Relaxed structures from a DFT study of interstitial H near the interface of pseudomorphic Si0.75Ge0.25 on Si(001)

They can include metastable forms and reference structures, such as a clean host or a free molecule. Learned potentials proposed many of the starting structures, and made any amorphous part.

A periodic cell (Ge60HSi420, net moment 1 μB), relaxed in HSE06:
481
Lattice="12.174 12.174 0 -12.174 12.174 0 0 0 32.9198" pbc="T T T"
Si -0.61 1.852 0.688
Ge -1.83 5.471 0.711
Si 1.831 6.68 0.705
Si -6.704 7.922 0.701
Si 5.471 7.923 0.702
Ge -3.052 9.13 0.708
Ge 9.121 9.133 0.71
Ge 0.633 10.303 0.684
Si -7.904 11.561 0.711
Si 4.275 11.56 0.708
Si -4.258 12.769 0.682
Si 7.916 12.77 0.683
Si -0.608 14.025 0.687
Si -9.136 15.202 0.707
Si 3.039 15.201 0.705
Si -5.494 16.459 0.684
Si 6.68 16.459 0.685
Ge -1.83 17.645 0.71
Si 1.829 18.851 0.7
Ge 0.63 22.478 0.685
Si -6.067 6.106 2.05
Si 6.108 6.107 2.049
Ge 0.013 0.022 2.083
Si -1.204 3.629 2.103
Si 2.406 4.846 2.056
Si -2.421 7.306 2.117
Si 1.233 8.474 2.105
Si -7.318 9.733 2.081
Si 4.859 9.735 2.082
Si -3.702 10.974 2.081
Si 8.471 10.977 2.084
Ge 0.017 12.194 2.081
Si -8.514 13.385 2.075
Si 3.667 13.383 2.07
Ge -4.863 14.614 2.077
Ge 7.312 14.615 2.079
Si -1.203 15.802 2.101
Si 2.407 17.019 2.053
Si -2.422 19.48 2.116
Si 1.229 20.643 2.098
Ge 4.251 5.491 3.433
Si -4.261 6.706 3.432
Ge 4.249 17.664 3.433
Si -4.262 18.88 3.432
Si -3.008 3.025 3.476
Si 0.604 4.271 3.456
Si -0.59 7.888 3.473
Si 3.043 9.13 3.462
Si -5.503 10.345 3.453
Si 6.67 10.35 3.458
Ge -1.865 11.561 3.49
Ge 10.306 11.565 3.496
Si -10.309 12.779 3.463
Si 1.876 12.774 3.455
Si -6.704 13.963 3.456
Si 5.471 13.965 3.458
Si -3.007 15.198 3.472
Si 0.606 16.445 3.454
Si -0.591 20.063 3.472
Si 3.037 21.297 3.454
Si 3.612 7.314 4.836
Si -4.877 8.511 4.784
Si 7.296 8.512 4.784
Si -1.196 9.702 4.825
Si -9.713 10.958 4.807
Si 2.473 10.968 4.819
Si -6.085 12.167 4.829
Si 6.09 12.172 4.837
Ge -3.638 17.048 4.848
Si 3.61 19.486 4.835
Si -1.2 21.877 4.825
Ge 1.209 2.43 4.867
Ge -3.638 4.875 4.852
Si 0.007 6.072 4.854
Si -2.449 13.411 4.885
Si 9.72 13.415 4.895
Ge 1.225 14.598 4.853
Ge -7.304 15.792 4.872
Ge 4.872 15.794 4.875
Si 0.007 18.247 4.852
Si 1.826 6.675 6.222
Ge -6.693 7.874 6.199
Ge 5.481 7.88 6.202
Ge -3.037 9.072 6.199
Ge 0.627 10.36 6.219
Si -7.918 11.591 6.174
Si 4.264 11.612 6.2
Si -4.284 12.805 6.211
Si 7.886 12.811 6.224
Si -0.621 13.982 6.246
Si -1.786 17.631 6.247
Si 1.823 18.851 6.223
Ge -3.039 21.247 6.2
Ge 0.62 22.537 6.221
Si -0.64 1.822 6.272
Si 3.031 3.039 6.282
Si -1.787 5.459 6.252
Si 3.033 15.219 6.284
Si -5.463 16.416 6.257
Si 6.71 16.421 6.262
Si -0.001 0.024 7.644
Si -1.213 3.647 7.641
Si 2.432 4.871 7.622
Si -2.45 7.241 7.618
Si 1.214 8.49 7.582
Ge -7.293 9.776 7.591
Ge 4.884 9.781 7.601
Ge -3.632 10.97 7.609
Ge 8.54 10.971 7.615
Si 0.006 12.195 7.637
Si -8.529 13.363 7.585
Si 3.659 13.395 7.619
Si -4.866 14.6 7.608
Si 7.305 14.61 7.62
Si -1.186 15.804 7.604
Si 2.431 17.048 7.623
Si -6.092 18.217 7.617
Si 6.082 18.218 7.623
Si -2.451 19.414 7.616
Si 1.207 20.666 7.58
Si -6.708 13.978 8.934
Si -3.01 15.171 8.949
Si 0.618 4.262 9.003
Si 4.267 5.441 8.983
Si -4.268 6.638 8.973
Ge -0.615 7.908 9.002
Ge 3.009 9.138 9.006
Si -5.462 10.341 8.995
Si 6.712 10.351 9.007
Si -1.79 11.565 9.019
Si 10.376 11.572 9.027
Si -10.339 12.799 8.986
Si 1.835 12.802 8.987
Si 5.478 14.028 8.98
Si 9.127 15.2 8.997
Si 0.615 16.436 8.998
Si 4.263 17.615 8.988
Si -4.274 18.816 8.969
Ge -0.622 20.086 9.004
Ge 3.005 21.313 8.999
Si -7.346 15.753 10.308
Si -3.622 16.987 10.278
Si 1.258 2.45 10.358
Si -3.688 4.837 10.355
Si 0.029 6.07 10.387
Ge 3.659 7.257 10.417
Ge -4.857 8.492 10.375
Ge 7.321 8.496 10.385
Si -1.217 9.754 10.411
Si -9.8 10.983 10.373
Si 2.375 10.989 10.375
Ge -6.056 12.185 10.371
Ge 6.118 12.203 10.381
Si -2.434 13.374 10.361
Si 9.733 13.384 10.37
Si 1.256 14.626 10.357
Si 4.867 15.818 10.384
Si 0.023 18.246 10.386
Ge 3.658 19.439 10.409
Si -1.221 21.934 10.414
Si -5.378 16.087 11.48
Ge -0.579 1.793 11.748
Ge -1.852 5.498 11.737
Ge -0.581 13.965 11.742
Ge -1.86 17.68 11.741
Si 3.048 3.052 11.764
Si 1.805 6.675 11.801
Si -6.675 7.869 11.797
Si 5.472 7.952 11.801
Si -3.028 9.135 11.777
Si 9.137 9.168 11.786
Si 0.607 10.342 11.772
Ge -7.953 11.572 11.76
Ge 4.206 11.619 11.766
Si -4.204 12.75 11.778
Si 7.953 12.806 11.792
Si 3.039 15.245 11.761
Si 6.687 16.43 11.755
Si 1.803 18.851 11.795
Si 0.607 22.516 11.772
H -5.772 17.324 12.472
Si -2.473 7.323 13.145
Si 1.237 8.529 13.131
Si -8.565 13.41 13.147
Si -4.825 14.548 13.127
Si 7.322 14.631 13.131
Si -2.484 19.519 13.144
Si 1.236 20.701 13.128
Ge -1.214 3.654 13.182
Si 2.45 4.869 13.152
Ge -7.295 9.709 13.186
Ge 4.86 9.769 13.2
Si -3.633 10.934 13.154
Si 8.528 10.979 13.162
Si 0.01 12.133 13.166
Si 3.6 13.444 13.157
Ge -1.215 15.83 13.175
Si 2.444 17.049 13.153
Si 6.095 18.234 13.162
Si 0.011 24.306 13.167
Si 5.984 6.396 13.434
Si 0.651 4.261 14.53
Si -4.27 6.703 14.532
Ge -0.622 7.948 14.517
Si -1.822 11.555 14.52
Si 10.353 11.56 14.525
Si -10.347 12.748 14.523
Si 1.823 12.754 14.525
Ge -6.703 14.011 14.523
Ge 5.474 14.015 14.533
Si -3.084 15.258 14.534
Si 9.092 15.251 14.544
Si 0.646 16.437 14.527
Si 4.261 17.657 14.531
Ge -0.625 20.125 14.517
Si 4.194 5.506 14.607
Si 3.009 9.117 14.565
Si -5.441 10.357 14.553
Si 6.732 10.375 14.564
Si -4.232 18.944 14.611
Si 3.016 21.28 14.557
Ge 1.233 2.419 15.924
Si -3.664 4.893 15.914
Ge 0.019 6.077 15.939
Si -4.863 8.525 15.908
Si -1.231 9.776 15.931
Si -9.742 10.944 15.906
Si 2.424 10.952 15.912
Si -6.09 12.156 15.923
Si 6.083 12.165 15.934
Ge -2.462 13.401 15.909
Ge 9.716 13.4 15.918
Ge 1.226 14.597 15.925
Si -7.299 15.86 15.932
Si 4.87 15.864 15.929
Si -3.668 17.066 15.917
Ge 0.014 18.25 15.934
Si 3.656 19.471 15.911
Si -1.231 21.954 15.934
Si 3.621 7.327 15.959
Si 7.324 8.575 15.958
Si -0.617 1.834 17.321
Si -1.852 5.47 17.301
Si 1.836 6.722 17.349
Si -6.693 7.922 17.269
Si 5.479 7.932 17.283
Si -3.048 9.135 17.283
Si 9.141 9.166 17.32
Si 0.6 10.367 17.287
Si -7.922 11.56 17.273
Si 4.249 11.561 17.279
Si -4.299 12.775 17.307
Si 7.878 12.78 17.316
Si -0.624 14.01 17.319
Si -9.097 15.233 17.308
Si 3.074 15.232 17.306
Si -5.48 16.458 17.29
Si 6.695 16.456 17.285
Si -1.854 17.647 17.302
Si 1.862 18.879 17.312
Si 0.607 22.537 17.282
Si -6.089 6.103 18.647
Si -2.439 7.311 18.649
Si -7.308 9.741 18.64
Si -8.512 13.39 18.648
Si 3.659 13.392 18.649
Si -4.879 14.62 18.649
Si 1.221 20.71 18.647
Si 0 0.004 18.66
Si -1.228 3.659 18.667
Si 2.442 4.876 18.671
Si 6.084 6.107 18.652
Si 1.202 8.551 18.672
Si 4.863 9.747 18.654
Si -3.663 10.953 18.654
Si 8.519 10.975 18.682
Si -0.008 12.181 18.66
Si 7.295 14.625 18.652
Si -1.231 15.835 18.667
Si 2.442 17.047 18.666
Si -2.437 19.489 18.653
Si 0.606 4.269 20.017
Si 4.267 5.489 20.022
Si -4.265 6.707 20.011
Si -0.621 7.924 20.02
Si -9.13 9.14 20.01
Si 3.039 9.145 20.02
Si -5.487 10.348 20.012
Si 6.687 10.353 20.021
Si -1.836 11.566 20.014
Si 10.35 11.578 20.027
Si -10.344 12.791 20.01
Si 1.826 12.792 20.01
Si -6.696 14.005 20.016
Si 5.477 14.006 20.016
Si -3.055 15.22 20.019
Si 9.121 15.221 20.02
Si 0.606 16.443 20.015
Si 4.267 17.661 20.018
Si -4.263 18.882 20.014
Si -0.605 20.092 20.007
Si 1.216 2.441 21.372
Si -3.657 4.878 21.372
Si -0.002 6.096 21.374
Si 3.649 7.315 21.376
Si -4.875 8.527 21.376
Si 7.299 8.528 21.378
Si -1.229 9.746 21.38
Si -9.737 10.965 21.371
Si 2.433 10.97 21.377
Si -6.087 12.177 21.372
Si 6.086 12.181 21.378
Si -2.442 13.393 21.374
Si 9.738 13.401 21.383
Si 1.215 14.615 21.371
Si -7.304 15.832 21.376
Si 4.869 15.832 21.375
Si -3.659 17.051 21.372
Si 0 18.269 21.373
Si 3.65 19.487 21.372
Si -1.218 21.916 21.372
Si -0.608 1.834 22.736
Si 3.041 3.051 22.732
Si -1.829 5.484 22.731
Si 1.823 6.703 22.734
Si -6.699 7.918 22.734
Si 5.475 7.918 22.737
Si -3.052 9.136 22.739
Si 9.13 9.134 22.734
Si 0.604 10.355 22.732
Si -7.913 11.572 22.732
Si 4.259 11.575 22.736
Si -4.264 12.783 22.735
Si 7.913 12.785 22.738
Si -0.612 14.004 22.73
Si 3.04 15.225 22.731
Si -5.479 16.438 22.736
Si 6.695 16.438 22.735
Si -1.828 17.657 22.729
Si 1.825 18.877 22.732
Si 0.609 22.527 22.73
Si -0.002 0.004 24.091
Si -1.218 3.659 24.094
Si 2.432 4.875 24.091
Si -6.09 6.09 24.093
Si 6.084 6.09 24.093
Si -2.438 7.307 24.092
Si 1.214 8.529 24.092
Si -7.306 9.745 24.091
Si 4.868 9.746 24.092
Si -3.656 10.96 24.099
Si 8.522 10.959 24.095
Si -0.004 12.18 24.092
Si -8.524 13.397 24.09
Si 3.649 13.4 24.093
Si -4.871 14.61 24.092
Si 7.304 14.612 24.093
Si -1.22 15.83 24.089
Si 2.432 17.049 24.091
Si -2.436 19.48 24.091
Si 1.216 20.702 24.091
Si -9.132 9.136 25.45
Si 3.041 9.136 25.45
Si -6.698 14.002 25.45
Si 0.606 16.439 25.45
Si 4.259 17.654 25.45
Si -3.044 3.044 25.452
Si 0.608 4.267 25.453
Si 4.259 5.481 25.451
Si -4.262 6.696 25.452
Si -0.611 7.917 25.452
Si -5.482 10.35 25.455
Si 6.694 10.349 25.452
Si -1.828 11.569 25.455
Si 10.348 11.569 25.454
Si -10.35 12.788 25.45
Si 1.823 12.789 25.451
Si 5.477 14.003 25.451
Si -3.044 15.217 25.451
Si -4.261 18.87 25.451
Si -0.61 20.09 25.45
Si 1.216 2.44 26.811
Si -3.656 4.868 26.811
Si -0.002 6.091 26.813
Si 3.65 7.308 26.806
Si -4.869 8.522 26.81
Si 7.305 8.522 26.809
Si -1.218 9.742 26.812
Si -9.74 10.962 26.808
Si 2.434 10.962 26.808
Si -6.092 12.176 26.811
Si 6.084 12.176 26.809
Si -2.436 13.394 26.815
Si 9.739 13.394 26.814
Si 1.216 14.614 26.811
Si -7.306 15.827 26.808
Si 4.868 15.828 26.808
Si -3.656 17.041 26.81
Si -0.003 18.263 26.811
Si 3.65 19.482 26.806
Si -1.217 21.915 26.811
Si -0.607 1.831 28.173
Si 3.045 3.046 28.169
Si -1.829 5.475 28.169
Si 1.827 6.7 28.168
Si -6.696 7.91 28.163
Si 5.478 7.91 28.163
Si -3.045 9.133 28.171
Si 9.13 9.133 28.169
Si 0.61 10.35 28.168
Si -7.917 11.568 28.172
Si 4.258 11.568 28.17
Si -4.266 12.783 28.17
Si 7.909 12.783 28.169
Si -0.608 14.004 28.172
Si 3.044 15.22 28.169
Si -5.483 16.432 28.17
Si 6.692 16.432 28.17
Si -1.83 17.648 28.169
Si 1.826 18.873 28.167
Si 0.611 22.524 28.167
Si -1.218 3.654 29.537
Si 2.436 4.874 29.526
Si 6.078 6.084 29.526
Si -2.441 7.3 29.524
Si 1.222 8.525 29.527
Si -7.302 9.735 29.52
Si 4.873 9.735 29.519
Si -3.654 10.96 29.53
Si 8.521 10.959 29.529
Si -12.169 12.176 29.527
Si 0.005 12.176 29.526
Si -8.523 13.396 29.532
Si 3.652 13.395 29.531
Si -4.876 14.605 29.532
Si 7.298 14.605 29.531
Si -1.219 15.827 29.536
Si 2.436 17.047 29.526
Si 6.078 18.257 29.526
Si -2.441 19.474 29.523
Si 1.221 20.699 29.527
Si 0.616 4.264 30.889
Si 4.256 5.479 30.896
Si -4.272 6.694 30.88
Si -0.61 7.906 30.873
Si -9.12 9.124 30.886
Si 3.056 9.124 30.885
Si -5.483 10.348 30.885
Si 6.692 10.348 30.884
Si -1.822 11.572 30.882
Si 10.352 11.573 30.882
Si -10.346 12.783 30.892
Si 1.829 12.782 30.891
Si -6.7 14 30.9
Si 5.474 14 30.899
Si -3.05 15.211 30.89
Si 9.124 15.212 30.89
Si 0.616 16.436 30.887
Si 4.256 17.652 30.895
Si -4.272 18.869 30.88
Si -0.61 20.08 30.873
Si -3.68 4.864 32.234
Si 0.02 6.096 32.242
Si -4.9 8.512 32.237
Si 7.275 8.513 32.237
Si -1.22 9.732 32.214
Si -9.699 10.959 32.236
Si 2.477 10.958 32.235
Si 1.221 14.609 32.25
Si -3.68 17.038 32.233
Si 0.019 18.268 32.239
Si -1.221 21.907 32.215
Si 1.22 2.436 32.251
Si 3.65 7.303 32.263
Si -6.088 12.168 32.255
Si 6.089 12.168 32.252
Si -2.43 13.39 32.255
Si 9.743 13.391 32.255
Si -7.318 15.826 32.261
Si 4.857 15.826 32.26
Si 3.65 19.476 32.262

A periodic cell (Ge60HSi420, charge -1), relaxed in HSE06:
481
Lattice="12.174 12.174 0 -12.174 12.174 0 0 0 32.9198" pbc="T T T"
Si -0.609 1.857 0.691
Ge -1.828 5.477 0.713
Si 1.831 6.685 0.708
Si -6.703 7.927 0.704
Si 5.47 7.928 0.706
Ge -3.052 9.136 0.714
Ge 9.121 9.136 0.713
Ge 0.631 10.308 0.69
Si -7.903 11.565 0.713
Si 4.271 11.565 0.715
Si -4.259 12.774 0.685
Si 7.916 12.774 0.685
Si -0.61 14.029 0.69
Si -9.136 15.206 0.71
Si 3.04 15.205 0.707
Si -5.494 16.463 0.688
Si 6.681 16.463 0.686
Ge -1.829 17.649 0.713
Si 1.832 18.858 0.706
Ge 0.631 22.483 0.689
Ge 0.015 0.028 2.087
Si -1.2 3.636 2.104
Si 2.408 4.851 2.06
Si -6.064 6.111 2.052
Si 6.108 6.111 2.054
Si -2.419 7.311 2.122
Si 1.234 8.479 2.109
Si -7.315 9.739 2.086
Si 4.858 9.739 2.088
Si -3.702 10.981 2.088
Si 8.471 10.981 2.088
Ge 0.013 12.201 2.086
Si -8.514 13.389 2.078
Si 3.661 13.39 2.079
Ge -4.863 14.619 2.081
Ge 7.312 14.62 2.081
Si -1.203 15.807 2.104
Si 2.41 17.023 2.056
Si -2.421 19.484 2.12
Si 1.233 20.652 2.106
Ge 4.25 5.499 3.44
Si -4.26 6.711 3.437
Ge 4.252 17.671 3.437
Si -4.262 18.887 3.438
Si -3.006 3.035 3.474
Si 0.606 4.279 3.462
Si -0.588 7.894 3.48
Si -9.132 9.137 3.465
Si 3.042 9.136 3.468
Si -5.503 10.354 3.462
Si 6.671 10.354 3.463
Ge -1.867 11.568 3.501
Ge 10.307 11.571 3.498
Si -10.307 12.788 3.469
Si 1.865 12.785 3.467
Si -6.705 13.97 3.46
Si 5.471 13.97 3.461
Si -3.009 15.205 3.477
Si 0.608 16.448 3.456
Si -0.589 20.069 3.476
Si 3.613 7.321 4.845
Si -4.875 8.517 4.789
Si 7.295 8.517 4.791
Si -1.193 9.709 4.833
Si -9.705 10.976 4.823
Si 2.467 10.977 4.823
Si -6.084 12.178 4.839
Si 6.089 12.179 4.84
Si 3.614 19.494 4.84
Si -1.198 21.883 4.828
Ge 1.216 2.44 4.874
Ge -3.637 4.881 4.857
Si 0.012 6.08 4.863
Si -2.454 13.421 4.895
Si 9.725 13.427 4.892
Ge 1.211 14.609 4.871
Ge -7.304 15.797 4.877
Ge 4.871 15.8 4.878
Ge -3.64 17.054 4.856
Si 0.012 18.249 4.85
Si 1.828 6.683 6.236
Ge -6.691 7.885 6.206
Ge 5.481 7.886 6.212
Ge -3.034 9.078 6.206
Ge 0.629 10.363 6.233
Si -7.912 11.618 6.2
Si 4.26 11.618 6.2
Si -4.287 12.817 6.226
Si 7.892 12.825 6.216
Si -1.78 17.637 6.245
Si 1.826 18.857 6.224
Ge -3.037 21.255 6.203
Ge 0.622 22.545 6.224
Si -0.636 1.831 6.274
Si 3.033 3.059 6.296
Si -1.785 5.466 6.256
Si -0.641 14.001 6.273
Si 3.032 15.224 6.288
Si -5.469 16.427 6.264
Si 6.71 16.426 6.267
Si 0.001 0.033 7.645
Si -1.209 3.655 7.646
Si 2.448 4.889 7.643
Si -2.444 7.247 7.626
Si 1.232 8.499 7.601
Ge -7.29 9.788 7.6
Ge 4.861 9.788 7.603
Ge -3.631 10.977 7.615
Ge 8.547 10.989 7.604
Si 0 12.204 7.643
Si -8.515 13.401 7.619
Si 3.657 13.399 7.622
Si -4.871 14.616 7.622
Si 7.305 14.614 7.625
Si -1.216 15.826 7.641
Si 2.43 17.053 7.625
Si -6.109 18.216 7.628
Si 6.083 18.226 7.628
Si -2.441 19.415 7.61
Si 1.21 20.671 7.582
Si -4.266 18.808 8.943
Si 0.623 4.274 9.006
Si 4.256 5.491 9.03
Si -4.266 6.645 8.977
Ge -0.607 7.913 9.008
Ge 3.029 9.096 9.046
Si -5.46 10.357 9.005
Si 6.71 10.365 8.971
Si -1.794 11.575 9.028
Si 10.382 11.575 9.026
Si -10.337 12.809 8.991
Si 1.832 12.804 8.989
Si -6.699 14.032 8.981
Si 5.478 14.023 8.986
Si -3.05 15.208 9.002
Si 9.129 15.205 8.999
Si 0.614 16.442 9.003
Si 4.263 17.617 8.991
Ge -0.618 20.096 9.004
Ge 3.006 21.319 9.002
Ge 7.357 8.513 10.299
Si 1.257 2.457 10.362
Si -3.683 4.842 10.358
Si 0.056 6.083 10.399
Ge -4.857 8.501 10.379
Si -1.218 9.761 10.415
Si -9.791 10.992 10.375
Si 2.369 10.978 10.358
Ge -6.05 12.206 10.38
Ge 6.114 12.191 10.382
Si -2.44 13.387 10.369
Si 9.73 13.385 10.368
Si 1.255 14.629 10.359
Si -7.314 15.825 10.371
Si 4.867 15.818 10.383
Si -3.695 17.021 10.356
Si 0.023 18.252 10.384
Ge 3.658 19.442 10.411
Si -1.215 21.941 10.42
Ge 3.842 7.323 10.542
Ge -0.583 1.795 11.745
Ge -1.841 5.51 11.733
Ge -0.581 13.97 11.749
Si -5.495 16.407 11.749
Ge -1.856 17.686 11.737
Si 3.048 3.061 11.762
Si 1.866 6.69 11.771
Si -6.675 7.872 11.798
Si -3.034 9.156 11.782
Si 9.13 9.158 11.766
Si 0.611 10.339 11.772
Ge -7.947 11.583 11.765
Ge 4.192 11.598 11.755
Si -4.213 12.797 11.794
Si 7.952 12.799 11.791
Si 3.041 15.241 11.762
Si 6.688 16.43 11.755
Si 1.803 18.852 11.795
Si 0.616 22.522 11.766
Si 5.834 7.988 12.045
H 7.112 8.435 12.972
Si 2.437 4.872 13.145
Si -2.481 7.331 13.142
Si 1.233 8.509 13.118
Si 8.514 10.96 13.148
Si -8.566 13.419 13.15
Si 3.603 13.43 13.149
Si -4.847 14.62 13.128
Si 7.316 14.625 13.127
Si -2.496 19.513 13.136
Si 1.235 20.703 13.125
Ge -1.223 3.656 13.179
Ge -7.295 9.712 13.186
Ge 4.815 9.773 13.222
Si -3.641 10.964 13.157
Si 0.011 12.129 13.164
Ge -1.223 15.833 13.178
Si 2.441 17.046 13.152
Si -6.08 18.161 13.198
Si 6.092 18.233 13.161
Si 0.006 24.305 13.165
Si 0.646 4.255 14.521
Si 4.244 5.456 14.538
Si -4.272 6.699 14.529
Ge -0.624 7.942 14.509
Si 6.712 10.36 14.548
Si -1.819 11.552 14.522
Si 10.34 11.552 14.51
Si -10.349 12.746 14.518
Si 1.825 12.746 14.522
Ge -6.698 14.005 14.529
Ge 5.473 14.001 14.532
Si -3.084 15.25 14.547
Si 9.086 15.245 14.539
Si 0.643 16.433 14.526
Si 4.259 17.653 14.529
Si -4.275 18.862 14.53
Ge -0.632 20.116 14.502
Si 2.98 9.11 14.569
Si -5.441 10.357 14.555
Si 3.015 21.278 14.554
Ge 1.229 2.416 15.921
Si -3.665 4.887 15.91
Ge 0.018 6.07 15.929
Si 3.656 7.294 15.903
Si -4.862 8.521 15.905
Si 7.302 8.52 15.89
Si -1.229 9.768 15.927
Si -9.748 10.941 15.902
Si 2.419 10.945 15.917
Si -6.092 12.151 15.926
Si 6.091 12.151 15.932
Ge -2.458 13.393 15.911
Ge 9.712 13.391 15.911
Ge 1.227 14.591 15.921
Si -7.307 15.849 15.935
Si 4.869 15.856 15.922
Si -3.654 17.066 15.922
Ge 0.014 18.249 15.931
Si 3.655 19.469 15.909
Si -1.239 21.943 15.919
Si -0.621 1.827 17.314
Si -1.851 5.464 17.295
Si 1.865 6.701 17.307
Si -6.693 7.918 17.266
Si 5.483 7.918 17.264
Si -3.047 9.129 17.28
Si 9.115 9.127 17.272
Si 0.598 10.361 17.288
Si -7.926 11.552 17.272
Si 4.251 11.558 17.273
Si -4.298 12.768 17.308
Si 7.875 12.776 17.314
Si -0.62 14.001 17.32
Si -9.1 15.219 17.31
Si 3.075 15.227 17.303
Si -5.474 16.446 17.282
Si 6.694 16.45 17.281
Si -1.846 17.632 17.307
Si 1.861 18.875 17.309
Si 0.598 22.53 17.273
Si -6.089 6.098 18.642
Si 6.084 6.096 18.639
Si -2.437 7.304 18.644
Si 1.22 8.53 18.644
Si -7.31 9.735 18.639
Si 4.864 9.735 18.636
Si 8.511 10.946 18.649
Si -8.517 13.379 18.649
Si 3.658 13.385 18.645
Si -4.881 14.614 18.647
Si -2.438 19.481 18.641
Si 1.218 20.706 18.642
Si -1.229 3.652 18.662
Si 2.443 4.868 18.662
Si -3.663 10.946 18.654
Si -0.008 12.173 18.663
Si 12.169 12.17 18.653
Si 7.297 14.62 18.65
Si -1.223 15.825 18.671
Si 2.443 17.042 18.663
Si 0.606 4.264 20.01
Si 4.268 5.481 20.014
Si -4.264 6.701 20.007
Si -0.607 7.912 20.002
Si -9.133 9.134 20.007
Si 3.043 9.135 20.007
Si -5.488 10.341 20.01
Si 6.686 10.342 20.007
Si -1.836 11.561 20.014
Si 10.34 11.558 20.007
Si -10.349 12.781 20.008
Si 1.827 12.786 20.009
Si -6.698 13.996 20.014
Si 5.477 14 20.012
Si -3.055 15.212 20.016
Si 9.121 15.217 20.018
Si 0.61 16.436 20.017
Si 4.268 17.656 20.015
Si -4.265 18.875 20.004
Si -0.61 20.087 20
Si 1.215 2.435 21.366
Si -3.657 4.874 21.37
Si -0.001 6.09 21.369
Si 3.651 7.308 21.369
Si -4.875 8.521 21.373
Si 7.299 8.521 21.37
Si -1.22 9.735 21.368
Si -9.74 10.958 21.37
Si 2.436 10.96 21.369
Si -6.088 12.171 21.371
Si 6.087 12.172 21.368
Si -2.442 13.387 21.374
Si 9.734 13.386 21.369
Si 1.218 14.609 21.373
Si -7.305 15.826 21.371
Si 4.87 15.827 21.373
Si -3.659 17.046 21.366
Si -0.001 18.265 21.368
Si 3.649 19.482 21.37
Si -1.22 21.909 21.367
Si -0.612 1.825 22.726
Si 3.04 3.046 22.728
Si -1.828 5.48 22.728
Si 1.825 6.699 22.729
Si -6.7 7.913 22.732
Si 5.475 7.913 22.731
Si -3.046 9.129 22.731
Si 9.127 9.129 22.728
Si 0.607 10.349 22.726
Si -7.915 11.567 22.731
Si 4.261 11.568 22.729
Si -4.264 12.778 22.734
Si 7.911 12.778 22.731
Si -0.612 13.999 22.729
Si 3.042 15.22 22.732
Si -5.48 16.434 22.731
Si 6.695 16.434 22.733
Si -1.829 17.653 22.725
Si 1.824 18.873 22.73
Si 0.605 22.521 22.727
Si -0.003 0.001 24.088
Si -1.219 3.652 24.087
Si 2.432 4.872 24.088
Si 6.084 6.086 24.09
Si -2.436 7.303 24.09
Si 1.215 8.524 24.089
Si -7.306 9.741 24.09
Si 4.869 9.741 24.088
Si -3.653 10.954 24.094
Si 8.521 10.954 24.091
Si -0.002 12.174 24.089
Si -8.525 13.394 24.088
Si 3.651 13.393 24.089
Si -4.871 14.607 24.09
Si 7.305 14.606 24.089
Si -1.22 15.827 24.087
Si 2.432 17.046 24.09
Si 6.084 18.26 24.091
Si -2.437 19.477 24.088
Si 1.215 20.698 24.09
Si 0.606 4.263 25.448
Si 4.258 5.478 25.448
Si -4.261 6.693 25.45
Si -0.61 7.914 25.45
Si -9.133 9.133 25.448
Si 3.042 9.134 25.447
Si 6.694 10.346 25.45
Si -10.351 12.786 25.448
Si 1.824 12.786 25.448
Si -6.698 14 25.448
Si 5.478 13.999 25.448
Si -3.045 15.216 25.449
Si 9.13 15.215 25.449
Si 0.606 16.437 25.449
Si 4.258 17.652 25.449
Si -4.262 18.867 25.449
Si -0.612 20.087 25.449
Si -5.48 10.346 25.451
Si -1.827 11.566 25.452
Si 10.347 11.566 25.451
Si 1.216 2.438 26.809
Si -3.655 4.865 26.809
Si -0.002 6.088 26.81
Si 3.65 7.306 26.804
Si -4.869 8.52 26.809
Si 7.305 8.52 26.808
Si -1.217 9.74 26.811
Si -9.74 10.96 26.807
Si 2.435 10.96 26.807
Si -6.09 12.174 26.809
Si 6.085 12.173 26.809
Si -2.435 13.393 26.813
Si 9.739 13.392 26.813
Si 1.216 14.612 26.809
Si -7.306 15.826 26.807
Si 4.869 15.825 26.807
Si -3.656 17.04 26.809
Si -0.003 18.262 26.811
Si 3.65 19.48 26.805
Si -1.218 21.914 26.81
Si -0.607 1.83 28.172
Si 3.044 3.046 28.169
Si -1.829 5.475 28.169
Si 1.827 6.699 28.167
Si -6.696 7.91 28.163
Si 5.478 7.91 28.163
Si -3.044 9.133 28.17
Si 9.13 9.133 28.17
Si 0.611 10.35 28.167
Si -7.916 11.567 28.171
Si 4.259 11.567 28.17
Si -4.266 12.783 28.169
Si 7.909 12.782 28.169
Si -0.607 14.004 28.172
Si 3.045 15.219 28.168
Si -5.483 16.432 28.17
Si 6.692 16.431 28.17
Si -1.83 17.648 28.169
Si 1.826 18.873 28.167
Si 0.61 22.524 28.167
Si -1.217 3.654 29.537
Si 2.437 4.874 29.526
Si 6.078 6.084 29.526
Si -2.44 7.301 29.524
Si 1.222 8.526 29.527
Si -7.301 9.736 29.521
Si 4.873 9.735 29.521
Si -3.653 10.96 29.531
Si 8.521 10.96 29.531
Si -12.168 12.176 29.527
Si 0.006 12.176 29.527
Si -8.522 13.396 29.532
Si 3.653 13.395 29.532
Si -4.876 14.606 29.532
Si 7.299 14.605 29.532
Si -1.218 15.828 29.537
Si 2.437 17.047 29.526
Si 6.079 18.258 29.526
Si -2.441 19.475 29.524
Si 1.221 20.699 29.527
Si 0.617 4.266 30.89
Si 4.256 5.481 30.897
Si -4.271 6.697 30.881
Si -0.609 7.909 30.875
Si -9.119 9.125 30.887
Si 3.055 9.126 30.887
Si 6.691 10.35 30.887
Si -5.483 10.35 30.887
Si -1.822 11.574 30.884
Si 10.352 11.574 30.884
Si -10.345 12.784 30.892
Si 1.829 12.784 30.893
Si -6.7 14.002 30.901
Si 5.475 14.001 30.9
Si -3.05 15.214 30.891
Si 9.125 15.214 30.891
Si 0.617 16.439 30.89
Si 4.256 17.654 30.896
Si -4.272 18.871 30.882
Si -0.61 20.082 30.875
Si -3.678 4.868 32.235
Si 0.022 6.1 32.243
Si -4.898 8.516 32.24
Si 7.275 8.516 32.24
Si -1.22 9.736 32.218
Si -9.698 10.961 32.237
Si 2.476 10.961 32.239
Si -3.68 17.041 32.236
Si 0.021 18.272 32.243
Si -1.22 21.91 32.218
Si 1.221 2.439 32.252
Si 3.651 7.305 32.266
Si -6.087 12.171 32.257
Si 6.087 12.171 32.257
Si -2.431 13.393 32.257
Si 9.744 13.393 32.258
Si 1.221 14.612 32.252
Si -7.318 15.829 32.262
Si 4.858 15.828 32.261
Si 3.651 19.479 32.264
